Relaxed structures: P63/mcm Nb5N6(10-10) on Fm-3m PbTe(100)

2 cells of Nb5N6(10-10) on 5 of PbTe(100), with [1-210] along [01-3]; the film is strained by −0.9% and −1.1% in the plane and +0.9% along its normal. The learned potential PET-MAD placed the film on the substrate, for up to three pairs of terminations. DFT then relaxed up to 6 Å on each side of the interface, with the rest of the substrate held and the rest of the film rigid, and the same atoms of each slab alone.

The interface (72 N, 60 Nb, 35 Pb and 35 Te atoms), relaxed in r2SCAN+rVV10:
202
Lattice="4.6017 9.2034 0 -9.2034 4.6017 0 0 0 48" pbc="T T F"
Te -2.306 2.303 6.957
Te -6.907 6.905 6.957
Te -2.306 6.905 6.957
Te 2.296 6.905 6.957
Te -2.306 11.506 6.957
Pb -0.006 0.011 7.107
Pb -4.607 4.613 7.107
Pb -0.006 4.613 7.107
Pb -4.607 9.214 7.107
Pb -0.006 9.214 7.107
Pb -2.298 2.302 10.079
Pb -6.9 6.903 10.079
Pb -2.298 6.903 10.079
Pb 2.304 6.903 10.079
Pb -2.298 11.505 10.079
Te -4.602 4.597 10.178
Te 0 4.597 10.178
Te -4.602 9.199 10.178
Te 0 9.199 10.178
Te -4.602 13.801 10.178
Pb 0 0 13.471
Te -2.301 2.301 13.471
Pb -4.602 4.602 13.471
Pb 0 4.602 13.471
Te -6.902 6.902 13.471
Te -2.301 6.902 13.471
Te 2.301 6.902 13.471
Pb -4.602 9.203 13.471
Pb 0 9.203 13.471
Te -2.301 11.504 13.471
Te 0 0 16.725
Pb -2.301 2.301 16.725
Te -4.602 4.602 16.725
Te 0 4.602 16.725
Pb -6.902 6.902 16.725
Pb -2.301 6.902 16.725
Pb 2.301 6.902 16.725
Te -4.602 9.203 16.725
Te 0 9.203 16.725
Pb -2.301 11.504 16.725
Pb 0 0 19.979
Te -2.301 2.301 19.979
Pb -4.602 4.602 19.979
Pb 0 4.602 19.979
Te -6.902 6.902 19.979
Te -2.301 6.902 19.979
Te 2.301 6.902 19.979
Pb -4.602 9.203 19.979
Pb 0 9.203 19.979
Te -2.301 11.504 19.979
Pb -2.26 2.311 23.089
Te -4.65 4.58 23.09
Pb -2.307 6.945 23.058
Pb 2.35 6.87 23.098
Te -4.643 9.173 23.077
Pb -6.954 6.896 23.234
Te -0.023 9.222 23.166
Te 4.578 9.196 23.232
Te -0.032 4.628 23.333
Pb -2.442 11.438 23.262
Pb -3.635 5.125 26.028
Te -5.913 7.255 26.266
Pb 0.781 8.887 26.275
Pb -3.354 10.475 26.444
Te -1.834 2 26.688
Te 2.949 6.798 26.73
Te -5.277 2.735 26.776
Te -1.967 7.611 26.802
Pb 0.458 4.418 26.98
Pb -7.97 5.059 27.05
N -3.476 5.183 28.965
Nb 0.703 10.659 29.027
Nb -5.303 4.349 29.144
Nb -1.606 6.082 29.124
Nb -6.771 7.113 29.106
N -4.87 8.003 29.149
N 1.17 8.636 29.104
Nb -4.505 11.742 29.079
Nb -0.724 2.056 29.189
N -1.014 4.059 29.178
N 1.866 4.564 29.152
Nb 1.578 6.577 29.185
Nb -3.047 8.868 29.16
N 4.213 9.145 29.187
N -1.19 9.858 29.224
N -2.625 12.538 29.227
N -2.275 1.788 30.548
N -4.614 2.955 30.53
Nb -4.157 6.557 30.497
N -3.782 10.283 30.541
N 0.813 2.235 30.587
Nb -2.677 3.864 30.603
N -6.09 5.666 30.59
N 0.031 6.371 30.596
N 3.083 6.838 30.561
N -2.278 7.555 30.593
Nb 2.687 8.93 30.57
Nb -5.712 9.326 30.634
Nb -1.878 11.22 30.595
Nb 0.439 4.306 30.731
Nb -8.003 4.732 30.673
Nb -0.366 8.485 30.655
N -1.122 4.109 32.131
N 1.967 4.505 32.15
N -3.458 5.298 32.12
Nb -1.494 6.256 32.143
Nb -6.87 6.956 32.147
N -4.908 7.891 32.12
N 1.222 8.723 32.136
N 4.196 9.094 32.131
N -1.136 9.903 32.141
Nb 0.807 10.855 32.129
Nb -4.598 11.56 32.132
N -2.638 12.511 32.147
Nb -2.666 3.898 33.596
Nb 0.416 4.303 33.602
Nb -8.014 4.708 33.604
Nb -4.192 6.606 33.576
Nb -0.365 8.499 33.605
Nb 2.717 8.906 33.598
Nb -5.705 9.311 33.604
Nb -1.89 11.213 33.616
N -2.24 1.779 33.66
N 0.771 2.229 33.668
N -4.614 2.963 33.662
N -6.062 5.638 33.672
N 0.06 6.379 33.667
N 3.065 6.827 33.666
N -2.313 7.564 33.669
N -3.758 10.246 33.665
Nb -0.735 2.002 35.147
N -1.098 4.088 35.121
N 1.927 4.52 35.125
N -3.46 5.267 35.119
Nb 1.566 6.604 35.147
N -4.916 7.941 35.118
N 1.203 8.69 35.121
N 4.228 9.121 35.125
N -1.159 9.868 35.119
N -2.615 12.542 35.118
Nb -5.337 4.302 35.158
Nb -1.507 6.209 35.19
Nb -6.87 6.999 35.195
Nb -3.036 8.904 35.158
Nb 0.794 10.811 35.19
Nb -4.57 11.601 35.195
Nb -2.642 3.945 36.648
Nb -8.034 4.661 36.65
Nb -0.341 8.546 36.648
Nb -5.733 9.263 36.65
N -2.226 1.811 36.663
N 0.756 2.198 36.666
N -4.594 2.988 36.664
N -6.078 5.615 36.665
N 0.075 6.413 36.663
N 3.056 6.8 36.666
N -2.294 7.59 36.664
N -3.777 10.216 36.665
Nb -0.734 1.999 38.129
Nb -5.339 4.299 38.129
Nb -1.52 6.183 38.126
Nb 1.567 6.601 38.129
Nb -6.853 7.022 38.13
Nb -3.038 8.9 38.129
Nb 0.781 10.785 38.126
Nb -4.552 11.623 38.13
N -1.121 4.059 38.21
N 1.949 4.544 38.209
N -3.46 5.229 38.209
N -4.914 7.975 38.208
N 1.18 8.66 38.21
N 4.25 9.145 38.209
N -1.159 9.831 38.209
N -2.613 12.576 38.208
N -2.267 1.776 39.682
N 0.794 2.225 39.685
N -4.598 2.941 39.683
Nb -2.665 3.896 39.71
Nb -8.012 4.706 39.708
N -6.077 5.657 39.684
N 0.033 6.377 39.682
N 3.095 6.827 39.685
N -2.297 7.542 39.683
Nb -0.365 8.498 39.71
Nb -5.711 9.308 39.708
N -3.776 10.259 39.684
Nb 0.411 4.301 39.832
Nb -4.189 6.604 39.828
Nb 2.712 8.903 39.832
Nb -1.889 11.205 39.828
N -1.064 4.192 41.096
N 1.895 4.415 41.091
N -3.39 5.353 41.093
Nb -1.579 6.074 41.076
Nb -6.801 7.132 41.076
N -4.985 7.848 41.095
N 1.237 8.794 41.096
N 4.196 9.017 41.091
N -1.089 9.954 41.093
Nb 0.721 10.676 41.076
Nb -4.5 11.733 41.076
N -2.684 12.449 41.095

The strained slab of P63/mcm Nb5N6(10-10) alone (72 N and 60 Nb atoms), relaxed in r2SCAN+rVV10:
132
Lattice="4.6017 9.2034 0 -9.2034 4.6017 0 0 0 25.6" pbc="T T F"
N -1.097 4.016 6.76
N 1.897 4.603 6.758
N -3.539 5.236 6.755
N -4.865 7.983 6.759
N 1.204 8.618 6.76
N 4.198 9.204 6.758
N -1.238 9.837 6.755
N -2.564 12.584 6.759
Nb -0.75 2.007 6.926
Nb -5.353 4.31 6.925
Nb -1.634 5.996 6.917
Nb 1.551 6.609 6.926
Nb -6.771 7.223 6.918
Nb -3.052 8.912 6.925
Nb 0.667 10.598 6.917
Nb -4.47 11.825 6.918
N -2.248 1.802 8.324
N 0.747 2.213 8.325
N -4.618 2.987 8.324
Nb -2.695 3.873 8.324
Nb 0.402 4.308 8.272
Nb -8.01 4.744 8.325
N -6.086 5.63 8.326
N 0.053 6.403 8.324
Nb -4.201 6.609 8.271
N 3.048 6.815 8.325
N -2.317 7.588 8.324
Nb -0.394 8.474 8.324
Nb 2.702 8.91 8.272
Nb -5.709 9.346 8.325
N -3.785 10.232 8.326
Nb -1.9 11.211 8.271
N -1.09 4.118 9.836
N 1.891 4.499 9.837
N -3.459 5.301 9.835
N -4.944 7.916 9.836
N 1.211 8.72 9.836
N 4.192 9.101 9.837
N -1.158 9.903 9.835
N -2.643 12.518 9.836
Nb -1.499 6.262 9.87
Nb -6.904 6.956 9.871
Nb 0.802 10.863 9.87
Nb -4.603 11.558 9.871
Nb -2.676 3.909 11.312
Nb 0.401 4.308 11.311
Nb -8.028 4.707 11.314
Nb -4.202 6.608 11.309
Nb -0.375 8.51 11.312
Nb 2.702 8.91 11.311
Nb -5.727 9.309 11.314
Nb -1.901 11.21 11.309
N -2.252 1.785 11.38
N 0.752 2.229 11.381
N -4.629 2.972 11.382
N -6.076 5.645 11.385
N 0.049 6.387 11.38
N 3.053 6.831 11.381
N -2.328 7.573 11.382
N -3.775 10.246 11.385
N -1.112 4.093 12.833
N 1.913 4.524 12.837
N -3.474 5.272 12.83
N -4.93 7.945 12.829
N 1.189 8.694 12.833
N 4.214 9.126 12.837
N -1.173 9.873 12.83
N -2.629 12.547 12.829
Nb -0.749 2.007 12.859
Nb -5.351 4.307 12.87
Nb -1.521 6.214 12.901
Nb 1.552 6.608 12.859
Nb -6.884 7.004 12.907
Nb -3.05 8.909 12.87
Nb 0.78 10.815 12.901
Nb -4.584 11.606 12.907
N -2.24 1.816 14.375
N 0.742 2.203 14.377
N -4.608 2.993 14.376
Nb -2.656 3.949 14.36
Nb -8.048 4.666 14.362
N -6.092 5.62 14.377
N 0.061 6.417 14.375
N 3.042 6.805 14.377
N -2.308 7.595 14.376
Nb -0.355 8.551 14.36
Nb -5.747 9.268 14.362
N -3.791 10.221 14.377
Nb -0.748 2.004 15.841
Nb -5.353 4.303 15.84
Nb -1.534 6.188 15.838
Nb 1.553 6.606 15.841
Nb -6.867 7.027 15.842
Nb -3.052 8.905 15.84
Nb 0.767 10.79 15.838
Nb -4.566 11.628 15.842
N -1.135 4.064 15.922
N 1.935 4.549 15.921
N -3.474 5.234 15.921
N -4.928 7.979 15.92
N 1.166 8.665 15.922
N 4.236 9.15 15.921
N -1.173 9.835 15.921
N -2.627 12.581 15.92
N -2.281 1.78 17.393
N 0.78 2.23 17.396
N -4.612 2.945 17.395
Nb -2.679 3.901 17.421
Nb -8.026 4.711 17.42
N -6.09 5.662 17.395
N 0.019 6.382 17.393
N 3.081 6.832 17.396
N -2.311 7.547 17.395
Nb -0.379 8.503 17.421
Nb -5.725 9.312 17.42
N -3.79 10.264 17.395
Nb 0.397 4.306 17.544
Nb -4.203 6.608 17.54
Nb 2.698 8.908 17.544
Nb -1.903 11.21 17.54
N -1.078 4.197 18.808
N 1.881 4.42 18.803
N -3.404 5.357 18.804
Nb -1.593 6.079 18.788
Nb -6.815 7.137 18.788
N -4.999 7.852 18.807
N 1.223 8.799 18.808
N 4.182 9.021 18.803
N -1.103 9.959 18.804
Nb 0.707 10.681 18.788
Nb -4.514 11.738 18.788
N -2.698 12.454 18.807

The interface (72 N, 60 Nb, 35 Pb and 35 Te atoms), relaxed in r2SCAN+rVV10:
202
Lattice="4.6017 9.2034 0 -9.2034 4.6017 0 0 0 50.4" pbc="T T F"
Te -2.306 2.303 7.569
Te -6.907 6.905 7.569
Te -2.306 6.905 7.569
Te 2.296 6.905 7.569
Te -2.306 11.506 7.569
Pb -0.006 0.011 7.719
Pb -4.607 4.613 7.719
Pb -0.006 4.613 7.719
Pb -4.607 9.214 7.719
Pb -0.006 9.214 7.719
Pb -2.298 2.302 10.691
Pb -6.9 6.903 10.691
Pb -2.298 6.903 10.691
Pb 2.304 6.903 10.691
Pb -2.298 11.505 10.691
Te -4.602 4.597 10.79
Te 0 4.597 10.79
Te -4.602 9.199 10.79
Te 0 9.199 10.79
Te -4.602 13.801 10.79
Pb 0 0 14.084
Te -2.301 2.301 14.084
Pb -4.602 4.602 14.084
Pb 0 4.602 14.084
Te -6.902 6.902 14.084
Te -2.301 6.902 14.084
Te 2.301 6.902 14.084
Pb -4.602 9.203 14.084
Pb 0 9.203 14.084
Te -2.301 11.504 14.084
Te 0 0 17.338
Pb -2.301 2.301 17.338
Te -4.602 4.602 17.338
Te 0 4.602 17.338
Pb -6.902 6.902 17.338
Pb -2.301 6.902 17.338
Pb 2.301 6.902 17.338
Te -4.602 9.203 17.338
Te 0 9.203 17.338
Pb -2.301 11.504 17.338
Pb 0 0 20.591
Te -2.301 2.301 20.591
Pb -4.602 4.602 20.591
Pb 0 4.602 20.591
Te -6.902 6.902 20.591
Te -2.301 6.902 20.591
Te 2.301 6.902 20.591
Pb -4.602 9.203 20.591
Pb 0 9.203 20.591
Te -2.301 11.504 20.591
Pb 2.287 6.877 23.642
Pb -2.329 2.35 23.686
Te -0.038 4.612 23.742
Pb -2.347 6.94 23.682
Te 4.584 9.185 23.71
Pb -6.899 6.944 23.76
Te -4.617 9.198 23.811
Te -4.601 4.617 23.851
Te 0.005 9.203 23.896
Pb -2.255 11.496 23.876
Te 2.069 6.598 26.798
Pb -4.773 13.242 26.864
Te 0.793 2.455 27.061
Te -2.298 11.59 27.097
Pb -0.798 5.031 27.317
Pb 1.009 9.67 27.46
Pb -4.138 9.221 27.958
Pb -5.939 5.157 28.147
Te -3.39 3.589 28.469
Te -1.436 8.056 28.487
Nb -0.357 1.567 29.447
N 2.387 9.837 29.407
N -4.453 13.364 29.416
N 0.084 5.25 29.471
Nb 1.975 6.086 29.474
N -6.726 8.76 29.487
Nb -7.702 4.147 30.834
Nb 3.103 8.448 30.833
Nb -3.02 1.821 30.854
N -1.137 2.892 30.912
Nb 0.826 3.829 30.862
Nb -4.476 4.806 30.884
N -7.974 6.313 30.911
Nb -0.707 6.412 30.902
N -4.922 6.784 30.906
N 1.155 7.5 30.883
Nb -5.39 8.737 30.906
Nb -2.214 9.43 30.856
N -0.26 10.216 30.931
N -5.686 10.917 30.935
N -2.636 11.397 30.919
N -2.545 5.607 30.985
N -3.751 3.297 32.341
N -6.068 4.455 32.34
N -1.461 7.922 32.319
Nb 0.408 8.799 32.347
N -3.77 9.072 32.349
Nb -1.897 4.177 32.367
N 0.014 5.197 32.385
Nb -6.469 6.481 32.353
Nb -3.36 6.984 32.443
N -6.829 8.624 32.393
N 2.312 9.805 32.364
Nb -4.173 11.115 32.354
Nb -1.06 11.584 32.434
N -4.525 13.236 32.352
Nb -0.326 1.557 32.453
Nb 1.969 6.165 32.462
N -1.11 2.947 33.922
Nb 0.847 3.909 33.913
Nb -4.556 4.601 33.906
N -2.603 5.54 33.908
N -7.941 6.372 33.916
N -4.982 6.729 33.907
N 1.187 7.564 33.918
Nb 3.147 8.519 33.906
Nb -2.255 9.212 33.901
N -0.302 10.144 33.901
N -5.642 10.988 33.92
N -2.681 11.338 33.903
Nb -0.325 1.562 35.372
N -3.735 3.296 35.45
Nb -1.856 4.258 35.409
N -6.096 4.474 35.439
N 0.023 5.222 35.443
Nb 1.976 6.164 35.372
Nb -6.456 6.56 35.416
Nb -3.388 6.955 35.374
N -1.434 7.897 35.45
N -6.819 8.644 35.444
Nb 0.445 8.86 35.409
N -3.795 9.075 35.439
N 2.324 9.824 35.443
Nb -4.156 11.161 35.416
Nb -1.087 11.556 35.374
N -4.518 13.246 35.444
Nb -3.005 1.956 36.936
N -1.128 2.921 36.896
Nb -7.607 4.258 36.925
N -2.584 5.595 36.895
N -7.969 6.344 36.898
Nb -0.704 6.558 36.936
N -4.944 6.776 36.903
N 1.173 7.523 36.896
Nb -5.306 8.86 36.925
N -0.283 10.197 36.895
N -5.668 10.945 36.898
N -2.643 11.377 36.903
Nb 0.825 3.863 36.967
Nb -4.539 4.654 36.972
Nb 3.126 8.465 36.967
Nb -2.238 9.255 36.972
Nb -0.308 1.603 38.409
N -3.765 3.267 38.426
N -6.107 4.438 38.427
N 0.039 5.261 38.44
Nb 1.993 6.205 38.409
Nb -3.407 6.904 38.425
N -1.464 7.869 38.426
N -6.783 8.68 38.439
N -3.806 9.04 38.427
N 2.34 9.863 38.44
Nb -1.106 11.505 38.425
N -4.482 13.281 38.439
Nb -2.959 1.997 39.941
Nb 0.807 3.829 39.931
Nb -7.598 4.321 39.943
Nb -4.542 4.635 39.916
Nb -0.658 6.598 39.941
Nb 3.107 8.43 39.931
Nb -5.297 8.923 39.943
Nb -2.242 9.237 39.916
N -1.089 2.877 40.013
N -2.578 5.601 40.007
N -8.021 6.34 40.017
N -4.95 6.786 40.007
N 1.211 7.479 40.013
N -0.277 10.202 40.007
N -5.72 10.941 40.017
N -2.649 11.388 40.007
Nb -0.414 1.394 41.392
Nb -1.832 4.413 41.424
N 0.002 5.237 41.427
Nb 1.886 5.996 41.392
Nb -6.345 6.676 41.424
N -6.785 8.635 41.431
Nb 0.469 9.015 41.424
N 2.303 9.839 41.427
Nb -4.044 11.278 41.424
N -4.484 13.236 41.431
N -3.726 3.301 41.472
N -6.097 4.489 41.475
Nb -3.382 6.956 41.517
N -1.425 7.903 41.472
N -3.797 9.091 41.475
Nb -1.081 11.558 41.517
Nb -4.47 4.785 42.862
N -2.63 5.415 42.912
N -5.06 6.634 42.91
Nb -2.169 9.386 42.862
N -0.329 10.017 42.912
N -2.759 11.236 42.91

The strained slab of P63/mcm Nb5N6(10-10) alone (72 N and 60 Nb atoms), relaxed in r2SCAN+rVV10:
132
Lattice="4.6017 9.2034 0 -9.2034 4.6017 0 0 0 26.88" pbc="T T F"
N -0.025 5.421 6.694
N -6.814 8.815 6.695
N 2.277 10.021 6.695
N -4.512 13.417 6.695
Nb -0.469 1.511 6.776
Nb 1.831 6.113 6.776
Nb -3.191 1.809 8.128
Nb 0.717 3.887 8.064
Nb -7.8 4.114 8.127
Nb -0.892 6.413 8.126
Nb 3.019 8.488 8.064
Nb -5.503 8.716 8.129
N -1.254 2.934 8.171
N -2.689 5.617 8.177
N -8.065 6.34 8.172
N -5.055 6.802 8.175
N 1.047 7.536 8.171
N -0.389 10.22 8.176
N -5.764 10.941 8.172
N -2.756 11.403 8.176
Nb -4.578 4.809 8.25
Nb -2.271 9.408 8.25
Nb -2.014 4.211 9.619
N -0.08 5.229 9.617
Nb -6.585 6.497 9.62
N -6.935 8.657 9.619
Nb 0.287 8.813 9.618
N 2.222 9.83 9.618
Nb -4.284 11.099 9.621
N -4.633 13.258 9.618
Nb -0.431 1.589 9.7
N -3.866 3.321 9.662
N -6.188 4.481 9.665
Nb 1.869 6.191 9.7
Nb -3.473 7.008 9.706
N -1.565 7.922 9.665
N -3.886 9.083 9.662
Nb -1.173 11.61 9.706
N -1.21 2.981 11.179
Nb 0.744 3.942 11.171
Nb -4.664 4.627 11.205
N -2.706 5.568 11.177
N -8.051 6.404 11.181
N -5.088 6.759 11.177
N 1.091 7.584 11.179
Nb 3.046 8.544 11.171
Nb -2.363 9.228 11.205
N -0.405 10.17 11.177
N -5.751 11.006 11.18
N -2.787 11.36 11.177
Nb -0.43 1.586 12.642
Nb 1.87 6.188 12.642
Nb -3.493 6.979 12.645
Nb -1.192 11.58 12.645
N -3.84 3.319 12.72
Nb -1.962 4.282 12.68
N -6.201 4.498 12.71
N -0.082 5.246 12.714
Nb -6.562 6.583 12.686
N -1.539 7.921 12.72
N -6.924 8.668 12.714
Nb 0.339 8.884 12.68
N -3.9 9.099 12.71
N 2.219 9.848 12.714
Nb -4.261 11.185 12.686
N -4.624 13.27 12.714
Nb -3.11 1.98 14.207
N -1.233 2.945 14.167
Nb 0.72 3.887 14.238
Nb -7.712 4.282 14.195
Nb -4.644 4.678 14.243
N -2.689 5.619 14.166
N -8.074 6.368 14.169
Nb -0.809 6.582 14.207
N -5.049 6.8 14.174
N 1.067 7.547 14.167
Nb 3.021 8.489 14.238
Nb -5.411 8.883 14.195
Nb -2.343 9.279 14.243
N -0.389 10.22 14.166
N -5.774 10.969 14.169
N -2.748 11.401 14.174
Nb -0.413 1.627 15.679
N -3.87 3.291 15.697
N -6.212 4.462 15.697
N -0.066 5.285 15.711
Nb 1.888 6.229 15.679
Nb -3.512 6.928 15.696
N -1.569 7.893 15.697
N -6.888 8.704 15.71
N -3.911 9.063 15.697
N 2.234 9.887 15.711
Nb -1.212 11.529 15.696
N -4.587 13.305 15.71
Nb -3.064 2.021 17.212
Nb 0.701 3.853 17.201
Nb -7.703 4.345 17.213
Nb -4.648 4.659 17.187
Nb -0.763 6.622 17.212
Nb 3.002 8.454 17.201
Nb -5.402 8.947 17.213
Nb -2.347 9.261 17.187
N -1.195 2.901 17.283
N -2.683 5.624 17.278
N -8.126 6.364 17.288
N -5.055 6.81 17.278
N 1.106 7.502 17.283
N -0.382 10.226 17.278
N -5.826 10.965 17.288
N -2.754 11.412 17.278
Nb -0.52 1.418 18.663
N -3.831 3.325 18.742
Nb -1.937 4.437 18.694
N -6.203 4.513 18.746
N -0.103 5.261 18.698
Nb 1.781 6.019 18.663
Nb -6.45 6.7 18.694
N -1.53 7.927 18.742
N -6.89 8.659 18.701
Nb 0.363 9.039 18.694
N -3.902 9.115 18.746
N 2.198 9.863 18.698
Nb -4.149 11.302 18.694
N -4.59 13.26 18.701
Nb -3.488 6.98 18.787
Nb -1.187 11.582 18.787
Nb -4.575 4.808 20.133
Nb -2.274 9.41 20.133
N -2.735 5.439 20.182
N -5.165 6.658 20.181
N -0.434 10.041 20.182
N -2.864 11.259 20.181

The interface (72 N, 60 Nb, 35 Pb and 35 Te atoms), relaxed in r2SCAN+rVV10:
202
Lattice="4.6017 9.2034 0 -9.2034 4.6017 0 0 0 48" pbc="T T F"
Te -2.306 2.303 6.959
Te -6.907 6.905 6.959
Te -2.306 6.905 6.959
Te 2.296 6.905 6.959
Te -2.306 11.506 6.959
Pb -0.006 0.011 7.109
Pb -4.607 4.613 7.109
Pb -0.006 4.613 7.109
Pb -4.607 9.214 7.109
Pb -0.006 9.214 7.109
Pb -2.298 2.302 10.081
Pb -6.9 6.903 10.081
Pb -2.298 6.903 10.081
Pb 2.304 6.903 10.081
Pb -2.298 11.505 10.081
Te -4.602 4.597 10.181
Te 0 4.597 10.181
Te -4.602 9.199 10.181
Te 0 9.199 10.181
Te -4.602 13.801 10.181
Pb 0 0 13.474
Te -2.301 2.301 13.474
Pb -4.602 4.602 13.474
Pb 0 4.602 13.474
Te -6.902 6.902 13.474
Te -2.301 6.902 13.474
Te 2.301 6.902 13.474
Pb -4.602 9.203 13.474
Pb 0 9.203 13.474
Te -2.301 11.504 13.474
Te 0 0 16.728
Pb -2.301 2.301 16.728
Te -4.602 4.602 16.728
Te 0 4.602 16.728
Pb -6.902 6.902 16.728
Pb -2.301 6.902 16.728
Pb 2.301 6.902 16.728
Te -4.602 9.203 16.728
Te 0 9.203 16.728
Pb -2.301 11.504 16.728
Pb 0 0 19.982
Te -2.301 2.301 19.982
Pb -4.602 4.602 19.982
Pb 0 4.602 19.982
Te -6.902 6.902 19.982
Te -2.301 6.902 19.982
Te 2.301 6.902 19.982
Pb -4.602 9.203 19.982
Pb 0 9.203 19.982
Te -2.301 11.504 19.982
Te -4.625 4.561 23.134
Pb 2.222 6.856 23.137
Pb -2.344 11.449 23.088
Pb -2.257 2.295 23.171
Te -0.031 4.582 23.235
Te -4.624 9.201 23.201
Te -0.042 9.19 23.234
Pb -6.908 6.93 23.276
Pb -2.361 6.852 23.366
Te 4.583 9.182 23.462
Pb -4.602 4.427 26.306
Te 2.215 6.926 26.315
Te -6.787 6.844 26.441
Te -2.385 11.54 26.378
Te -2.481 2.032 26.512
Pb -0.167 9.159 26.516
Pb -4.742 9.222 26.615
Te -2.672 6.811 26.711
Pb 4.489 9.099 26.696
Pb -0.151 4.806 27.115
Nb -1.271 2.529 29.033
N 0.57 3.367 29.042
N -4.703 4.33 29.008
N -1.685 4.519 29.042
Nb -5.18 6.31 28.96
Nb 1.129 7.196 29.006
N 0.595 9.115 29.018
N -4.666 10.052 29.015
Nb -2.8 10.891 29.041
N -7.028 5.405 29.116
N 2.985 8.044 29.113
N -2.38 8.935 29.074
Nb -3.207 4.44 30.27
Nb -7.801 6.717 30.311
Nb -0.892 9.043 30.331
Nb -5.427 11.342 30.312
Nb -6.267 4.028 30.433
Nb -0.087 4.859 30.405
N -5.921 7.683 30.45
Nb -3.967 8.6 30.416
Nb 2.193 9.442 30.446
N -0.474 1.169 30.5
N -2.842 2.356 30.479
N 1.866 5.791 30.467
N -3.552 6.5 30.454
N -0.509 6.965 30.474
N -1.228 11.105 30.489
N -3.587 12.296 30.484
N 0.69 3.497 31.936
N -4.698 4.201 31.933
N -1.66 4.665 31.926
Nb -2.034 6.71 31.922
N -2.4 8.79 31.937
Nb -6.631 9.026 31.913
N -4.755 9.97 31.936
Nb 0.284 11.338 31.937
Nb -4.336 13.626 31.945
Nb -1.257 2.55 32.029
N -7.054 5.373 31.951
Nb -5.116 6.317 32.011
Nb 1.052 7.142 32.024
N 2.991 8.089 31.954
N 0.641 9.262 31.955
Nb -2.807 10.919 32.037
N -0.473 1.122 33.483
N -2.856 2.319 33.488
Nb -6.227 4.083 33.483
Nb -0.131 4.778 33.477
N 1.829 5.716 33.48
N -3.51 6.548 33.475
N -0.557 6.909 33.478
N -5.893 7.739 33.475
Nb -3.933 8.68 33.472
Nb 2.167 9.381 33.486
N -1.204 11.151 33.489
N -3.588 12.34 33.485
Nb -1.263 2.524 34.95
Nb -5.103 6.335 34.947
Nb 1.038 7.126 34.95
Nb -2.802 10.937 34.947
N 0.691 3.467 35.025
N -4.695 4.213 35.019
N -1.671 4.645 35.014
N -7.056 5.394 35.018
Nb -2.031 6.731 34.991
N 2.991 8.068 35.025
N -2.394 8.815 35.019
Nb -6.634 9.031 34.984
N 0.63 9.246 35.014
N -4.755 9.995 35.018
Nb 0.27 11.332 34.991
Nb -4.333 13.633 34.984
N -0.463 1.168 36.462
N -2.819 2.345 36.468
Nb -6.26 4.027 36.53
Nb -3.181 4.426 36.502
Nb -0.106 4.831 36.531
N 1.837 5.77 36.462
N -3.544 6.512 36.466
Nb -7.781 6.727 36.508
N -0.518 6.947 36.468
N -5.9 7.692 36.464
Nb -3.959 8.629 36.53
Nb -0.88 9.028 36.502
Nb 2.195 9.433 36.531
N -1.243 11.114 36.466
Nb -5.48 11.328 36.508
N -3.599 12.293 36.464
Nb -1.279 2.48 37.977
N 0.669 3.43 37.993
N -4.672 4.254 37.994
N -1.689 4.611 37.994
N -7.029 5.426 37.995
Nb -5.083 6.379 37.974
Nb 1.022 7.082 37.977
N 2.97 8.032 37.993
N -2.371 8.856 37.994
N 0.612 9.213 37.994
N -4.728 10.028 37.995
Nb -2.783 10.981 37.974
Nb -6.265 4.017 39.501
Nb -3.177 4.424 39.54
Nb -0.098 4.84 39.5
Nb -7.786 6.728 39.539
Nb -3.964 8.618 39.501
Nb -0.876 9.025 39.54
Nb 2.203 9.442 39.5
Nb -5.485 11.33 39.539
N -0.462 1.166 39.571
N -2.821 2.342 39.565
N 1.839 5.768 39.571
N -3.545 6.509 39.575
N -0.521 6.944 39.565
N -5.902 7.692 39.569
N -1.244 11.11 39.575
N -3.601 12.293 39.569
Nb -1.149 2.749 40.949
Nb -2.031 6.732 40.85
Nb 1.151 7.351 40.949
Nb -6.633 9.028 40.855
Nb 0.27 11.333 40.85
Nb -4.332 13.63 40.855
Nb -5.225 6.109 40.95
Nb -2.924 10.71 40.95
N 0.763 3.491 41.05
N -4.667 4.138 41.056
N -1.694 4.726 41.053
N -7.128 5.364 41.058
N 3.064 8.092 41.05
N -2.366 8.74 41.056
N 0.607 9.328 41.053
N -4.828 9.966 41.058
